Relaxed point defects in OsIrTeSSbSe (Pc)

Each is one defect in a periodic cell, named by the atoms that it adds and removes. Nearby atoms may have rearranged, and its site needn't be the most stable one. Unless it was free, the lattice is the bulk crystal's, which may come from another functional.

One Ir vacancy (Ir7Os8S8Sb8Se8Te8, charge +1), loosely relaxed in r2SCAN+rVV10:
47
Lattice="-5.9835 -6.1177 6.1243 5.9835 -6.1177 -6.1243 6.2961 -6.1177 6.1247" pbc="T T T"
Se 6.758 -8.411 -3.818
S 3.677 -3.81 -2.368
Sb 5.255 -6.92 -2.317
Te 2.299 -6.905 -0.775
Se 6.837 -9.933 -0.749
Os 9.165 -10.597 -0.096
Os 3.023 -4.472 -0.071
Os 3.059 -10.592 -0.033
Ir 6.068 -7.692 0.039
Sb 5.338 -11.49 0.712
Sb 11.466 -11.43 0.722
S 3.793 -8.406 0.717
Sb 5.324 -5.319 0.747
Te 2.347 -11.393 2.328
Te 8.482 -11.429 2.269
Se 6.957 -8.487 2.284
Se 0.754 -8.398 2.266
Te 2.361 -5.308 2.301
Os 9.25 -13.858 2.97
Os 3.115 -13.839 2.978
Os 3.097 -7.777 2.986
Ir -0.037 -10.65 3.076
Ir -0.005 -4.539 3.101
Sb 5.411 -13.068 3.722
S 3.727 -9.91 3.808
Sb 5.442 -6.979 3.771
Sb -0.732 -6.921 3.788
S -2.261 -3.811 3.761
S 3.871 -3.824 3.763
Se 7.015 -9.93 5.297
Se 7.013 -16.058 5.351
Te 2.443 -13.032 5.371
Se 0.826 -9.96 5.356
Te -3.704 -6.933 5.372
Te 2.453 -6.923 5.352
Os 3.171 -10.576 6.039
Ir 6.221 -13.77 6.108
Ir 0.089 -7.715 6.146
Ir 6.215 -7.704 6.149
S 3.947 -14.525 6.812
Sb 5.512 -11.372 6.824
S -2.206 -8.422 6.823
S 3.952 -8.408 6.817
Te 2.522 -11.431 8.429
Se 0.962 -8.448 8.392
Os 3.261 -13.874 9.119
Ir 0.151 -10.676 9.214

One Ir vacancy (Ir7Os8S8Sb8Se8Te8, charge +3), loosely relaxed in r2SCAN+rVV10:
47
Lattice="-5.9835 -6.1177 6.1243 5.9835 -6.1177 -6.1243 6.2961 -6.1177 6.1247" pbc="T T T"
Se 6.762 -8.407 -3.812
S 3.672 -3.789 -2.364
Sb 5.253 -6.919 -2.315
Se 6.842 -9.92 -0.755
Te 2.295 -6.906 -0.777
Os 9.16 -10.586 -0.108
Os 3.017 -4.464 -0.092
Os 3.061 -10.589 -0.031
Ir 6.063 -7.695 0.042
Sb 5.35 -11.5 0.678
Sb 11.476 -11.419 0.714
S 3.803 -8.409 0.702
Sb 5.314 -5.339 0.772
Te 8.53 -11.46 2.236
Te 2.319 -11.421 2.298
Se 6.977 -8.495 2.292
Se 0.759 -8.397 2.257
Te 2.349 -5.28 2.306
Os 9.246 -13.866 2.958
Os 3.115 -13.823 2.967
Os 3.126 -7.797 2.981
Ir -0.052 -10.648 3.079
Ir -0.005 -4.534 3.112
Sb 5.422 -13.095 3.733
Sb 5.469 -6.98 3.782
Sb -0.719 -6.93 3.787
S -2.253 -3.812 3.757
S 3.883 -3.832 3.767
S 3.525 -9.817 3.889
Se 6.993 -9.922 5.303
Se 7.024 -16.055 5.35
Te 2.444 -13.04 5.367
Se 0.789 -9.98 5.379
Te -3.697 -6.94 5.372
Te 2.461 -6.915 5.352
Os 3.21 -10.562 6.002
Ir 6.223 -13.777 6.108
Ir 0.1 -7.724 6.141
Ir 6.219 -7.707 6.163
S 3.951 -14.524 6.802
S -2.195 -8.415 6.815
S 3.967 -8.404 6.825
Sb 5.526 -11.394 6.863
Te 2.522 -11.429 8.439
Se 0.963 -8.456 8.387
Os 3.272 -13.876 9.107
Ir 0.154 -10.677 9.222

One Ir vacancy (Ir7Os8S8Sb8Se8Te8, charge -1), loosely relaxed in r2SCAN+rVV10:
47
Lattice="-5.9835 -6.1177 6.1243 5.9835 -6.1177 -6.1243 6.2961 -6.1177 6.1247" pbc="T T T"
Se 6.761 -8.414 -3.823
S 3.72 -3.836 -2.39
Sb 5.265 -6.927 -2.323
Te 2.293 -6.905 -0.795
Se 6.833 -9.957 -0.715
Os 9.201 -10.604 -0.103
Os 3.022 -4.488 -0.065
Os 3.07 -10.593 -0.031
Ir 6.065 -7.688 0.034
Sb 11.477 -11.433 0.723
S 3.788 -8.4 0.719
Sb 5.322 -5.317 0.746
Sb 5.342 -11.496 0.818
Te 2.352 -11.389 2.337
Te 8.489 -11.417 2.289
Se 6.912 -8.51 2.295
Se 0.746 -8.397 2.258
Te 2.353 -5.303 2.292
Os 3.115 -13.86 2.987
Os 9.284 -13.878 2.963
Os 3.07 -7.732 2.982
Ir -0.019 -10.654 3.072
Ir -0.005 -4.544 3.11
Sb 5.404 -12.99 3.674
S 3.739 -9.913 3.8
Sb 5.428 -6.985 3.762
Sb -0.743 -6.927 3.792
S -2.262 -3.827 3.775
S 3.877 -3.811 3.753
Se 7.018 -16.055 5.347
Se 7.011 -9.93 5.284
Te 2.442 -13.042 5.369
Se 0.823 -9.96 5.352
Te -3.704 -6.927 5.364
Te 2.444 -6.913 5.353
Ir 6.215 -13.763 6.092
Os 3.155 -10.593 6.053
Ir 0.081 -7.713 6.139
Ir 6.221 -7.705 6.15
S 3.946 -14.528 6.812
Sb 5.505 -11.364 6.813
S -2.204 -8.43 6.823
S 3.949 -8.413 6.82
Te 2.515 -11.444 8.428
Se 0.96 -8.426 8.399
Os 3.253 -13.853 9.106
Ir 0.156 -10.671 9.213

One Ir vacancy (Ir7Os8S8Sb8Se8Te8, charge -3), loosely relaxed in r2SCAN+rVV10:
47
Lattice="-5.9835 -6.1177 6.1243 5.9835 -6.1177 -6.1243 6.2961 -6.1177 6.1247" pbc="T T T"
Se 6.764 -8.399 -3.829
S 3.733 -3.816 -2.365
Sb 5.24 -6.923 -2.325
Se 6.855 -9.944 -0.768
Te 2.246 -6.9 -0.815
Os 3.081 -10.605 -0.06
Os 9.207 -10.59 -0.107
Os 3.024 -4.488 -0.077
Ir 6.053 -7.687 0.027
Sb 11.465 -11.436 0.741
S 3.795 -8.422 0.717
Sb 5.318 -5.32 0.742
Sb 5.41 -11.456 0.851
Te 2.372 -11.408 2.319
Te 8.401 -11.431 2.26
Se 6.93 -8.513 2.285
Se 0.762 -8.415 2.291
Te 2.356 -5.317 2.282
Os 9.268 -13.882 2.944
Os 3.127 -13.872 2.992
Os 3.076 -7.742 2.987
Ir -0.009 -10.667 3.081
Ir -0.004 -4.537 3.072
Sb 5.423 -12.925 3.734
S 3.758 -9.909 3.805
Sb 5.43 -6.989 3.764
Sb -0.743 -6.912 3.792
S -2.253 -3.805 3.771
S 3.887 -3.792 3.767
Se 7.013 -9.916 5.285
Te 2.418 -6.898 5.345
Se 7.013 -16.066 5.356
Te 2.431 -13.036 5.356
Se 0.831 -9.957 5.357
Te -3.695 -6.921 5.363
Ir 6.184 -13.812 6.131
Os 3.161 -10.6 6.056
Ir 0.055 -7.705 6.119
Ir 6.222 -7.698 6.155
S 3.96 -14.552 6.825
Sb 5.504 -11.388 6.803
S -2.189 -8.434 6.835
S 3.951 -8.436 6.827
Te 2.509 -11.451 8.424
Se 0.928 -8.421 8.414
Os 3.262 -13.855 9.114
Ir 0.152 -10.679 9.211

One Ir vacancy (Ir7Os8S8Sb8Se8Te8, charge +2, atomic moments summing to 0.9 μB), loosely relaxed in r2SCAN+rVV10:
47
Lattice="-5.9835 -6.1177 6.1243 5.9835 -6.1177 -6.1243 6.2961 -6.1177 6.1247" pbc="T T T"
Se 6.76 -8.408 -3.813
S 3.675 -3.802 -2.359
Sb 5.25 -6.919 -2.318
Se 6.836 -9.93 -0.754
Te 2.296 -6.9 -0.772
Os 9.164 -10.589 -0.109
Os 3.018 -4.464 -0.071
Os 3.057 -10.591 -0.029
Ir 6.065 -7.696 0.038
Sb 5.344 -11.499 0.701
Sb 11.472 -11.424 0.715
S 3.8 -8.41 0.706
Sb 5.319 -5.33 0.757
Te 8.517 -11.443 2.247
Te 2.33 -11.405 2.314
Se 6.969 -8.492 2.285
Se 0.759 -8.399 2.264
Te 2.35 -5.293 2.309
Os 9.241 -13.864 2.97
Os 3.116 -13.828 2.973
Os 3.116 -7.787 2.979
Ir -0.049 -10.648 3.076
Ir -0.01 -4.536 3.105
Sb 5.419 -13.075 3.726
Sb 5.458 -6.982 3.777
Sb -0.726 -6.926 3.788
S -2.259 -3.813 3.761
S 3.878 -3.824 3.758
S 3.63 -9.86 3.851
Se 7.017 -16.054 5.35
Se 7.004 -9.926 5.299
Te 2.457 -6.921 5.35
Te 2.444 -13.038 5.369
Se 0.811 -9.975 5.367
Te -3.702 -6.935 5.372
Os 3.191 -10.57 6.018
Ir 6.223 -13.772 6.111
Ir 0.096 -7.724 6.14
Ir 6.214 -7.707 6.158
S 3.951 -14.523 6.807
Sb 5.521 -11.381 6.841
S -2.199 -8.414 6.819
S 3.956 -8.405 6.825
Te 2.524 -11.432 8.433
Se 0.957 -8.453 8.388
Os 3.267 -13.878 9.114
Ir 0.155 -10.68 9.218

One Ir vacancy (Ir7Os8S8Sb8Se8Te8, charge +4, atomic moments summing to 0.8 μB), loosely relaxed in r2SCAN+rVV10:
47
Lattice="-5.9835 -6.1177 6.1243 5.9835 -6.1177 -6.1243 6.2961 -6.1177 6.1247" pbc="T T T"
Se 6.765 -8.409 -3.812
S 3.69 -3.825 -2.35
Sb 5.261 -6.915 -2.316
Se 6.852 -9.921 -0.761
Te 2.299 -6.911 -0.777
Os 9.164 -10.587 -0.111
Os 3.017 -4.466 -0.097
Os 3.057 -10.581 -0.034
Ir 6.066 -7.699 0.043
Sb 5.342 -11.494 0.646
Sb 11.478 -11.419 0.722
S 3.796 -8.405 0.704
Sb 5.312 -5.336 0.776
Te 8.523 -11.472 2.227
Te 2.321 -11.412 2.296
Se 0.754 -8.396 2.259
Se 6.982 -8.394 2.274
Te 2.346 -5.282 2.304
Os 9.256 -13.871 2.958
Os 3.116 -13.82 2.957
Os 3.119 -7.797 2.983
Ir -0.048 -10.646 3.084
Ir -0.007 -4.531 3.106
Sb 5.405 -13.185 3.766
Sb 5.446 -6.959 3.806
Sb -0.723 -6.921 3.779
S -2.249 -3.807 3.757
S 3.88 -3.841 3.762
S 3.523 -9.816 3.893
Se 7 -9.917 5.294
Se 7.023 -16.058 5.355
Te 2.447 -13.031 5.364
Se 0.79 -9.979 5.383
Te -3.695 -6.936 5.38
Te 2.455 -6.92 5.356
Os 3.206 -10.559 6.005
Ir 6.225 -13.784 6.115
Ir 0.091 -7.725 6.139
Ir 6.225 -7.707 6.163
S 3.944 -14.533 6.805
S -2.198 -8.417 6.81
S 3.974 -8.405 6.825
Sb 5.529 -11.39 6.853
Te 2.534 -11.417 8.446
Se 0.975 -8.45 8.375
Os 3.256 -13.915 9.114
Ir 0.159 -10.667 9.224

One Ir vacancy (Ir7Os8S8Sb8Se8Te8, charge -2, atomic moments summing to 0.7 μB), loosely relaxed in r2SCAN+rVV10:
47
Lattice="-5.9835 -6.1177 6.1243 5.9835 -6.1177 -6.1243 6.2961 -6.1177 6.1247" pbc="T T T"
Se 6.763 -8.403 -3.826
S 3.728 -3.825 -2.377
Sb 5.249 -6.924 -2.327
Te 2.272 -6.908 -0.796
Se 6.837 -9.959 -0.747
Os 9.197 -10.598 -0.098
Os 3.017 -4.488 -0.068
Os 3.072 -10.606 -0.048
Ir 6.057 -7.691 0.025
Sb 11.467 -11.43 0.736
S 3.793 -8.417 0.714
Sb 5.319 -5.32 0.742
Sb 5.376 -11.471 0.84
Te 2.364 -11.4 2.329
Te 8.449 -11.422 2.29
Se 6.925 -8.507 2.286
Se 0.754 -8.402 2.275
Te 2.352 -5.304 2.291
Os 3.125 -13.872 2.986
Os 9.271 -13.883 2.957
Os 3.077 -7.731 2.982
Ir -0.011 -10.658 3.078
Ir -0.009 -4.536 3.083
Sb 5.411 -12.956 3.709
S 3.747 -9.908 3.797
Sb 5.433 -6.99 3.763
Sb -0.739 -6.914 3.795
S -2.262 -3.82 3.776
S 3.885 -3.807 3.762
Se 7.008 -9.916 5.284
Se 7.014 -16.065 5.354
Te 2.434 -13.042 5.357
Se 0.829 -9.959 5.358
Te -3.7 -6.925 5.362
Te 2.437 -6.909 5.351
Os 3.163 -10.6 6.047
Ir 6.2 -13.794 6.109
Ir 0.071 -7.706 6.128
Ir 6.219 -7.694 6.156
S 3.95 -14.536 6.815
Sb 5.509 -11.379 6.803
S -2.193 -8.43 6.825
S 3.948 -8.426 6.825
Te 2.517 -11.445 8.421
Se 0.937 -8.421 8.411
Os 3.262 -13.85 9.111
Ir 0.158 -10.678 9.211

One Os vacancy (Ir8Os7S8Sb8Se8Te8, charge +2), loosely relaxed in r2SCAN+rVV10:
47
Lattice="-5.9835 -6.1177 6.1243 5.9835 -6.1177 -6.1243 6.2961 -6.1177 6.1247" pbc="T T T"
Se 6.76 -8.378 -3.817
S 3.705 -3.799 -2.355
Sb 5.244 -6.891 -2.339
Se 6.828 -9.945 -0.773
Te 2.288 -6.944 -0.74
Os 3.034 -10.589 -0.11
Os 9.166 -10.592 -0.07
Os 3.031 -4.467 -0.056
Ir 6.035 -7.705 -0.005
S 3.828 -8.468 0.572
Sb 5.333 -11.436 0.72
Sb 5.317 -5.32 0.713
Te 2.354 -11.385 2.282
Te 8.506 -11.42 2.308
Se 0.82 -8.373 2.259
Se 6.851 -8.416 2.286
Te 2.326 -5.264 2.344
Os 9.248 -13.874 2.967
Os 3.106 -13.839 2.967
Ir 6.119 -10.665 3.113
Ir -0.001 -10.619 3.087
Ir -0.041 -4.51 3.078
S -2.291 -3.826 3.747
Sb 5.423 -13.095 3.782
Sb -0.709 -6.944 3.75
S 3.831 -3.77 3.761
S 4.012 -10.164 3.907
Sb 5.419 -6.924 3.895
Se 6.984 -16.058 5.344
Se 0.856 -9.936 5.345
Te 2.529 -6.874 5.33
Te 2.422 -13.046 5.352
Se 7.011 -9.949 5.377
Te -3.698 -6.931 5.372
Os 3.227 -10.563 5.988
Ir 0.107 -7.681 6.101
Ir 6.193 -13.814 6.15
Ir 6.195 -7.709 6.183
S 3.929 -14.52 6.823
S -2.186 -8.422 6.818
Sb 5.494 -17.52 6.877
Sb 5.499 -11.432 6.87
S 3.975 -8.418 6.893
Te 2.489 -11.442 8.425
Se 0.949 -8.436 8.396
Os 3.231 -13.861 9.106
Ir 0.094 -10.686 9.202

One Os vacancy (Ir8Os7S8Sb8Se8Te8, charge +4, atomic moments summing to 1.7 μB), loosely relaxed in r2SCAN+rVV10:
47
Lattice="-5.9835 -6.1177 6.1243 5.9835 -6.1177 -6.1243 6.2961 -6.1177 6.1247" pbc="T T T"
Se 6.75 -8.372 -3.814
S 3.715 -3.793 -2.363
Sb 5.242 -6.888 -2.334
Se 6.829 -9.946 -0.773
Te 2.263 -6.935 -0.765
Os 3.038 -10.566 -0.095
Os 9.174 -10.579 -0.089
Os 3.02 -4.472 -0.058
Ir 6.021 -7.719 0.026
S 3.848 -8.491 0.487
Sb 5.342 -11.44 0.724
Sb 5.32 -5.315 0.722
Se 0.819 -8.367 2.24
Te 2.357 -11.405 2.304
Te 8.512 -11.417 2.306
Se 6.874 -8.414 2.291
Te 2.306 -5.239 2.317
Os 3.103 -13.882 2.969
Os 9.245 -13.869 2.951
Ir 0.007 -10.614 3.097
Ir 6.118 -10.649 3.114
Ir -0.051 -4.507 3.087
S -2.302 -3.817 3.729
Sb 5.419 -13.102 3.772
Sb -0.699 -6.945 3.755
S 3.847 -3.777 3.777
S 4.034 -10.222 3.928
Sb 5.432 -6.914 3.907
Se 6.98 -16.054 5.349
Te 2.528 -6.869 5.349
Te 2.416 -13.06 5.36
Se 0.848 -9.938 5.352
Se 7.005 -9.942 5.376
Te -3.691 -6.935 5.378
Os 3.218 -10.562 5.977
Ir 0.1 -7.69 6.107
Ir 6.187 -13.808 6.152
Ir 6.196 -7.708 6.191
S 3.925 -14.51 6.83
S -2.171 -8.426 6.828
Sb 5.497 -17.516 6.886
Sb 5.491 -11.43 6.875
S 3.97 -8.41 6.88
Te 2.49 -11.439 8.424
Se 0.947 -8.431 8.394
Os 3.234 -13.859 9.101
Ir 0.093 -10.677 9.206

One Os vacancy (Ir8Os7S8Sb8Se8Te8, charge -2), loosely relaxed in r2SCAN+rVV10:
47
Lattice="-5.9835 -6.1177 6.1243 5.9835 -6.1177 -6.1243 6.2961 -6.1177 6.1247" pbc="T T T"
Se 6.771 -8.395 -3.827
S 3.709 -3.81 -2.361
Sb 5.263 -6.906 -2.347
Se 6.84 -9.939 -0.766
Te 2.305 -6.952 -0.746
Os 3.052 -10.606 -0.112
Os 9.175 -10.598 -0.059
Os 3.021 -4.484 -0.059
Ir 6.051 -7.695 -0.01
S 3.836 -8.472 0.591
Sb 5.34 -11.435 0.737
Sb 5.32 -5.316 0.742
Te 2.399 -11.372 2.312
Te 8.504 -11.426 2.287
Se 0.835 -8.376 2.273
Se 6.859 -8.384 2.333
Te 2.335 -5.323 2.341
Os 9.262 -13.856 2.968
Os 3.121 -13.846 2.981
Ir 6.149 -10.69 3.09
Ir 0.004 -10.636 3.084
Ir -0.016 -4.513 3.079
S -2.288 -3.816 3.749
S 3.841 -3.798 3.746
Sb 5.428 -13.059 3.796
S 3.949 -10.021 3.84
Sb -0.697 -6.942 3.776
Sb 5.245 -6.938 3.83
Se 6.998 -16.065 5.35
Te 2.432 -6.89 5.284
Te 2.441 -13.047 5.364
Se 0.864 -9.933 5.364
Se 6.997 -9.946 5.361
Te -3.717 -6.924 5.352
Os 3.196 -10.641 6.051
Ir 6.217 -7.679 6.142
Ir 6.211 -13.817 6.154
Ir 0.082 -7.682 6.166
S 3.941 -14.534 6.826
S -2.209 -8.417 6.822
S 3.94 -8.395 6.824
Sb 5.497 -17.534 6.86
Sb 5.493 -11.433 6.873
Te 2.492 -11.429 8.424
Se 0.949 -8.416 8.415
Os 3.266 -13.859 9.109
Ir 0.146 -10.676 9.219

One Os vacancy (Ir8Os7S8Sb8Se8Te8, charge +3, atomic moments summing to 0.9 μB), loosely relaxed in r2SCAN+rVV10:
47
Lattice="-5.9835 -6.1177 6.1243 5.9835 -6.1177 -6.1243 6.2961 -6.1177 6.1247" pbc="T T T"
Se 6.752 -8.371 -3.819
S 3.711 -3.797 -2.36
Sb 5.244 -6.889 -2.334
Se 6.826 -9.943 -0.767
Te 2.275 -6.947 -0.76
Os 3.039 -10.587 -0.105
Os 9.176 -10.579 -0.08
Os 3.027 -4.486 -0.051
Ir 6.029 -7.711 0.013
S 3.831 -8.484 0.539
Sb 5.339 -11.441 0.724
Sb 5.325 -5.319 0.718
Se 0.814 -8.362 2.245
Te 2.36 -11.384 2.293
Te 8.508 -11.415 2.307
Se 6.856 -8.421 2.291
Te 2.306 -5.245 2.33
Os 3.102 -13.869 2.971
Os 9.25 -13.868 2.953
Ir 6.122 -10.672 3.118
Ir 0.002 -10.615 3.094
Ir -0.049 -4.504 3.085
S -2.297 -3.819 3.738
Sb 5.418 -13.098 3.777
Sb -0.709 -6.938 3.753
S 3.845 -3.774 3.776
S 4.021 -10.18 3.907
Sb 5.429 -6.916 3.898
Se 6.986 -16.059 5.349
Se 0.857 -9.934 5.346
Te 2.522 -6.862 5.343
Te 2.418 -13.053 5.355
Se 7.011 -9.95 5.377
Te -3.694 -6.938 5.375
Os 3.227 -10.564 5.981
Ir 6.191 -13.815 6.149
Ir 0.106 -7.685 6.1
Ir 6.195 -7.71 6.183
S 3.922 -14.514 6.832
S -2.18 -8.428 6.821
Sb 5.497 -17.519 6.883
Sb 5.498 -11.429 6.869
S 3.972 -8.415 6.88
Te 2.491 -11.438 8.425
Se 0.949 -8.432 8.395
Os 3.229 -13.86 9.105
Ir 0.093 -10.679 9.206

One Os vacancy (Ir8Os7S8Sb8Se8Te8, charge +1, atomic moments summing to 0.9 μB), loosely relaxed in r2SCAN+rVV10:
47
Lattice="-5.9835 -6.1177 6.1243 5.9835 -6.1177 -6.1243 6.2961 -6.1177 6.1247" pbc="T T T"
Se 6.766 -8.382 -3.82
S 3.708 -3.806 -2.359
Sb 5.246 -6.897 -2.344
Se 6.832 -9.946 -0.772
Te 2.293 -6.947 -0.735
Os 3.034 -10.59 -0.112
Os 9.169 -10.596 -0.069
Os 3.028 -4.459 -0.061
Ir 6.04 -7.702 -0.015
S 3.829 -8.463 0.584
Sb 5.333 -11.441 0.72
Sb 5.316 -5.32 0.705
Te 2.375 -11.371 2.295
Te 8.509 -11.424 2.302
Se 0.826 -8.374 2.27
Se 6.829 -8.414 2.295
Te 2.333 -5.284 2.335
Os 9.244 -13.873 2.973
Os 3.114 -13.836 2.978
Ir 6.141 -10.685 3.096
Ir 0.006 -10.626 3.086
Ir -0.035 -4.511 3.076
Sb -0.712 -6.943 3.747
Sb 5.428 -13.076 3.79
S -2.293 -3.827 3.751
S 3.825 -3.772 3.75
S 3.998 -10.1 3.888
Sb 5.398 -6.923 3.891
Se 6.982 -16.059 5.341
Se 0.862 -9.938 5.344
Te 2.528 -6.889 5.337
Te 2.43 -13.044 5.361
Se 7.006 -9.955 5.369
Te -3.7 -6.925 5.372
Os 3.215 -10.584 6.014
Ir 0.096 -7.684 6.103
Ir 6.196 -13.818 6.156
Ir 6.199 -7.706 6.179
S 3.93 -14.526 6.829
S -2.191 -8.421 6.823
Sb 5.496 -17.521 6.874
Sb 5.497 -11.433 6.868
S 3.966 -8.41 6.885
Te 2.489 -11.44 8.424
Se 0.942 -8.434 8.395
Os 3.228 -13.861 9.111
Ir 0.094 -10.683 9.195

One Os vacancy (Ir8Os7S8Sb8Se8Te8, charge -1, atomic moments summing to 0.8 μB), loosely relaxed in r2SCAN+rVV10:
47
Lattice="-5.9835 -6.1177 6.1243 5.9835 -6.1177 -6.1243 6.2961 -6.1177 6.1247" pbc="T T T"
Se 6.771 -8.388 -3.828
Sb 5.255 -6.902 -2.351
S 3.71 -3.811 -2.363
Se 6.838 -9.944 -0.77
Te 2.302 -6.949 -0.74
Os 3.042 -10.602 -0.108
Os 9.172 -10.595 -0.058
Os 3.023 -4.47 -0.064
Ir 6.046 -7.697 -0.019
S 3.829 -8.464 0.591
Sb 5.337 -11.437 0.731
Sb 5.318 -5.317 0.717
Te 2.4 -11.359 2.316
Te 8.511 -11.432 2.294
Se 0.833 -8.372 2.276
Se 6.84 -8.408 2.312
Te 2.339 -5.304 2.329
Os 9.252 -13.871 2.977
Os 3.121 -13.837 2.98
Ir 6.156 -10.7 3.092
Ir 0.007 -10.631 3.082
Ir -0.02 -4.515 3.076
S 3.825 -3.784 3.747
Sb 5.426 -13.065 3.799
Sb -0.707 -6.942 3.763
S -2.291 -3.832 3.752
S 3.975 -10.019 3.854
Sb 5.316 -6.939 3.856
Se 6.989 -16.063 5.342
Te 2.486 -6.897 5.314
Te 2.437 -13.044 5.361
Se 6.999 -9.952 5.365
Se 0.868 -9.935 5.352
Te -3.712 -6.921 5.366
Os 3.198 -10.629 6.046
Ir 0.09 -7.682 6.137
Ir 6.207 -13.818 6.157
Ir 6.204 -7.693 6.159
S 3.934 -14.526 6.831
S -2.198 -8.415 6.82
Sb 5.498 -17.527 6.865
Sb 5.491 -11.435 6.871
S 3.941 -8.403 6.852
Te 2.486 -11.433 8.421
Se 0.941 -8.425 8.407
Os 3.242 -13.861 9.117
Ir 0.113 -10.676 9.201

One Sb vacancy (Ir8Os8S8Sb7Se8Te8, charge +1), loosely relaxed in r2SCAN+rVV10:
47
Lattice="-5.9835 -6.1177 6.1243 5.9835 -6.1177 -6.1243 6.2961 -6.1177 6.1247" pbc="T T T"
S 3.705 -3.801 -2.383
Sb 5.246 -6.907 -2.336
Se 6.851 -9.936 -0.758
Te 2.283 -6.921 -0.786
Os 3.04 -10.602 -0.097
Os 9.181 -10.608 -0.093
Os 3.042 -4.488 -0.096
Ir 6.037 -7.691 0.049
Sb 11.478 -11.459 0.692
Sb 5.345 -11.425 0.73
S 3.769 -8.441 0.66
Sb 5.329 -5.316 0.752
Te 2.37 -11.426 2.272
Te 8.48 -11.404 2.284
Se 0.826 -8.388 2.313
Te 2.375 -5.323 2.273
Se 0.769 -2.29 2.277
Se 6.655 -8.194 2.518
Os 3.103 -13.882 2.945
Os 3.134 -7.8 2.897
Os 9.234 -13.888 2.967
Ir 0.018 -10.652 3.063
Ir 6.112 -10.635 3.092
Ir -0.003 -4.537 3.075
S 3.87 -3.839 3.749
Sb 5.404 -13.051 3.811
S 3.88 -9.955 3.756
Sb -0.741 -6.918 3.81
S -2.262 -3.836 3.752
Se 0.86 -9.962 5.35
Te 2.529 -6.932 5.309
Se 7.009 -16.054 5.35
Te 2.418 -13.062 5.36
Se 7.008 -9.972 5.368
Te -3.721 -6.927 5.356
Os 3.19 -10.619 6.03
Ir 0.101 -7.704 6.146
Ir 6.229 -13.82 6.155
Ir 6.218 -7.761 6.183
S 3.921 -14.544 6.834
S 3.955 -8.45 6.82
S -2.183 -8.42 6.803
Sb 5.486 -11.447 6.856
Te 2.511 -11.429 8.405
Se 0.942 -8.428 8.425
Os 3.233 -13.852 9.123
Ir 0.175 -10.607 9.205

One Sb vacancy (Ir8Os8S8Sb7Se8Te8, charge +3), relaxed in r2SCAN+rVV10:
47
Lattice="-5.9835 -6.1177 6.1243 5.9835 -6.1177 -6.1243 6.2961 -6.1177 6.1247" pbc="T T T"
Se 6.764 -8.407 -3.822
S 3.696 -3.818 -2.374
Sb 5.251 -6.895 -2.308
Se 6.854 -9.953 -0.775
Te 2.278 -6.936 -0.779
Se 0.722 -3.848 -0.732
Os 3.043 -10.609 -0.104
Os 9.179 -10.614 -0.11
Os 3.042 -4.506 -0.102
Ir 6.056 -7.712 0.119
Ir -0.088 -1.65 0.109
Sb 11.482 -11.459 0.693
Sb 5.342 -11.432 0.743
S 3.743 -8.459 0.678
Sb 5.325 -5.294 0.766
Se 6.934 -14.523 2.297
Te 2.355 -11.412 2.271
Te 8.506 -11.421 2.28
Se 0.801 -8.376 2.316
Se 6.901 -8.402 2.298
Te 2.359 -5.314 2.275
Os 3.102 -13.859 2.928
Os 3.095 -7.8 2.895
Os 9.239 -13.885 2.973
Ir 0.006 -10.635 3.073
Ir 6.132 -10.573 3.102
Ir -0.014 -4.523 3.082
S 3.865 -3.83 3.745
Sb 5.41 -13.028 3.818
S 3.855 -9.934 3.763
Sb -0.751 -6.909 3.823
S -2.267 -3.835 3.755
Te 2.51 -6.939 5.317
Se 7.011 -16.046 5.355
Te 2.432 -13.051 5.351
Se 0.86 -9.963 5.352
Te -3.742 -6.928 5.374
Os 3.195 -10.613 6.023
Ir 6.215 -13.819 6.157
Ir 0.079 -7.715 6.156
S 3.948 -14.539 6.801
S 3.954 -8.454 6.825
S -2.193 -8.423 6.799
Sb 5.484 -11.446 6.863
Te 2.492 -11.399 8.401
Os 3.161 -13.861 9.083
Ir 0.16 -10.559 9.219

One Sb vacancy (Ir8Os8S8Sb7Se8Te8, charge -1), relaxed in r2SCAN+rVV10:
47
Lattice="-5.9835 -6.1177 6.1243 5.9835 -6.1177 -6.1243 6.2961 -6.1177 6.1247" pbc="T T T"
S 3.703 -3.806 -2.378
Sb 5.253 -6.916 -2.337
Se 6.853 -9.945 -0.766
Te 2.281 -6.926 -0.783
Os 3.043 -10.608 -0.094
Os 9.187 -10.609 -0.089
Os 3.04 -4.495 -0.087
Ir 6.046 -7.706 0.029
Sb 11.478 -11.458 0.69
Sb 5.347 -11.431 0.724
S 3.779 -8.443 0.674
Sb 5.322 -5.345 0.794
Te 2.364 -11.427 2.282
Te 8.476 -11.408 2.278
Se 0.834 -8.387 2.313
Te 2.379 -5.314 2.291
Se 0.783 -2.293 2.278
Se 6.721 -8.253 2.442
Os 3.145 -7.769 2.918
Os 3.114 -13.867 2.975
Os 9.243 -13.872 2.965
Ir 0.003 -10.652 3.068
Ir 6.126 -10.642 3.072
Ir -0.005 -4.543 3.078
S -2.266 -3.822 3.749
Sb 5.415 -13.041 3.799
S 3.895 -9.911 3.765
Sb -0.743 -6.92 3.805
S 3.878 -3.822 3.767
Te -3.788 -6.914 5.317
Te 2.515 -6.936 5.32
Se 7.007 -16.063 5.362
Te 2.421 -13.06 5.365
Se 0.846 -9.968 5.369
Se 6.993 -9.95 5.351
Os 3.189 -10.618 6.043
Ir 0.092 -7.703 6.13
Ir 6.223 -13.821 6.152
Ir 6.196 -7.731 6.171
S 3.929 -14.549 6.836
S -2.208 -8.413 6.795
S 3.959 -8.438 6.81
Sb 5.493 -11.438 6.856
Te 2.491 -11.443 8.412
Se 0.937 -8.43 8.417
Os 3.256 -13.866 9.106
Ir 0.162 -10.636 9.233
